Relaxed surfaces of Zr2Co2SnTe (Pmc21)

Miller indices refer to the conventional cell with roughly a = 4.1 Å, b = 7.5 Å, c = 6.8 Å. A slab's termination, or an adsorbate's site, needn't be the most stable one. Unless it was free, the lattice is the bulk crystal's, which may come from another functional.

A (011) slab (24 Co, 12 Sn, 12 Te and 24 Zr atoms), relaxed in r2SCAN+rVV10 with the first 30 atoms held:
72
Lattice="4.21 0 0 0 20.1927 0 0 0 29.4873" pbc="T T F"
Te 2.105 7.108 11.571
Te 2.105 17.204 11.571
Co 2.105 4.705 12.534
Co 2.105 14.802 12.534
Sn 0 0.279 12.961
Sn 0 10.375 12.961
Co 2.105 8.933 13.294
Co 2.105 19.03 13.294
Zr 0 7.181 13.683
Zr 0 17.277 13.683
Zr 2.105 2.14 13.761
Zr 2.105 12.237 13.761
Sn 0 4.264 13.946
Sn 0 14.361 13.946
Te 2.105 7.791 15.616
Te 2.105 17.888 15.616
Zr 0 9.892 15.85
Zr 0 19.988 15.85
Zr 2.105 4.921 15.863
Zr 2.105 15.017 15.863
Co 0 3.043 16.272
Co 0 13.139 16.272
Te 2.105 1.677 16.605
Te 2.105 11.773 16.605
Co 0 7.355 16.954
Co 0 17.452 16.954
Co 2.105 9.371 17.567
Co 2.105 19.467 17.567
Sn 0 4.944 17.995
Sn 0 15.041 17.995
Sn 0 5.676 7.779
Sn 0 15.772 7.779
Co 2.105 1.181 8.503
Co 2.105 11.277 8.503
Zr 0 2.733 8.566
Co 2.105 4.416 8.573
Sn 0 9.71 8.609
Zr 0 12.83 8.566
Co 2.105 14.512 8.573
Sn 0 19.807 8.609
Zr 2.105 7.558 8.756
Zr 2.105 17.655 8.756
Te 2.105 3.044 10.65
Te 2.105 13.141 10.65
Zr 2.105 0.143 10.818
Zr 0 5.221 10.765
Zr 2.105 10.239 10.818
Zr 0 15.317 10.765
Co 0 8.515 11.114
Co 0 18.611 11.114
Co 0 2.707 11.935
Co 0 12.804 11.935
Co 2.105 3.519 18.481
Co 2.105 13.615 18.481
Zr 0 1.867 18.714
Zr 0 11.963 18.714
Zr 2.105 6.821 18.896
Zr 2.105 16.918 18.896
Sn 0 9.019 18.963
Sn 0 19.116 18.963
Co 0 7.055 20.631
Co 0 17.151 20.631
Zr 0 4.389 20.806
Zr 0 14.485 20.806
Co 0 0.747 20.871
Co 0 10.843 20.871
Te 2.105 2.23 20.97
Zr 2.105 9.246 21.006
Te 2.105 12.326 20.97
Zr 2.105 19.343 21.006
Te 2.105 6.335 21.983
Te 2.105 16.431 21.983

A (011) slab (24 Co, 12 Sn, 12 Te and 24 Zr atoms, net moment 2.4 μB), relaxed in r2SCAN+rVV10 with the first 28 atoms held:
72
Lattice="4.21 0 0 0 20.1927 0 0 0 30.4499" pbc="T T F"
Te 2.105 1.677 12.534
Te 2.105 11.773 12.534
Co 0 7.355 12.883
Co 0 17.452 12.883
Co 2.105 9.371 13.496
Co 2.105 19.467 13.496
Sn 0 4.944 13.924
Sn 0 15.041 13.924
Co 2.105 3.502 14.257
Co 2.105 13.599 14.257
Zr 0 1.75 14.646
Zr 0 11.846 14.646
Zr 2.105 6.806 14.724
Zr 2.105 16.902 14.724
Sn 0 8.93 14.909
Sn 0 19.026 14.909
Te 2.105 2.36 16.579
Te 2.105 12.457 16.579
Zr 0 4.461 16.812
Zr 2.105 9.586 16.826
Zr 0 14.557 16.812
Zr 2.105 19.682 16.826
Co 0 7.709 17.234
Co 0 17.805 17.234
Te 2.105 6.342 17.567
Te 2.105 16.438 17.567
Co 0 1.925 17.916
Co 0 12.021 17.916
Te 2.105 17.535 7.574
Sn 0 10.269 8.709
Sn 0 0.355 8.776
Co 2.105 15.483 9.152
Co 2.105 5.827 9.476
Zr 0 7.374 9.539
Co 2.105 9.036 9.522
Co 2.105 19.338 9.472
Sn 0 4.286 9.572
Zr 0 17.295 9.554
Zr 2.105 2.185 9.749
Zr 2.105 12.07 9.717
Sn 0 14.183 9.682
Te 2.105 7.708 11.615
Te 2.105 17.893 11.582
Zr 0 9.882 11.723
Zr 2.105 14.966 11.736
Zr 0 20.023 11.691
Zr 2.105 4.81 11.789
Co 0 3.084 12.082
Co 0 13.135 12.135
Co 2.105 3.886 18.501
Co 2.105 13.995 18.512
Sn 0 9.645 18.903
Sn 0 19.725 18.95
Co 2.105 8.217 19.435
Co 2.105 18.286 19.446
Zr 0 6.56 19.689
Zr 0 16.625 19.677
Zr 2.105 1.398 19.875
Sn 0 3.605 19.922
Sn 0 13.67 19.901
Zr 2.105 11.44 19.965
Co 0 1.674 21.624
Zr 0 9.012 21.665
Co 0 11.745 21.747
Co 0 5.426 21.837
Co 0 15.486 21.84
Zr 0 19.204 21.764
Zr 2.105 13.934 21.948
Te 2.105 17.019 21.909
Zr 2.105 3.835 21.973
Te 2.105 6.921 21.968
Te 2.105 0.926 22.963

A (010) slab (8 Co, 4 Sn, 4 Te and 8 Zr atoms, net moment 1.9 μB), relaxed in r2SCAN+rVV10:
24
Lattice="4.21 0 0 0 6.8632 0 0 0 29.2943" pbc="T T F"
Zr 0 0.219 8.046
Te 2.105 2.46 8.154
Co 2.105 5.241 8.415
Co 0 2.002 9.635
Sn 0 4.788 9.902
Zr 2.105 6.838 10.535
Zr 2.105 3.277 11.217
Sn 0 1.455 12.124
Co 0 5.779 12.315
Co 2.105 0.741 13.385
Te 2.105 5.105 13.499
Zr 0 3.28 14.377
Zr 0 6.712 14.917
Te 2.105 1.673 15.796
Co 2.105 4.173 15.909
Co 0 2.347 16.979
Sn 0 4.887 17.17
Zr 2.105 6.709 18.077
Zr 2.105 3.406 18.759
Sn 0 1.356 19.392
Co 0 5.434 19.659
Co 2.105 1.809 20.879
Te 2.105 5.891 21.141
Zr 0 3.651 21.248
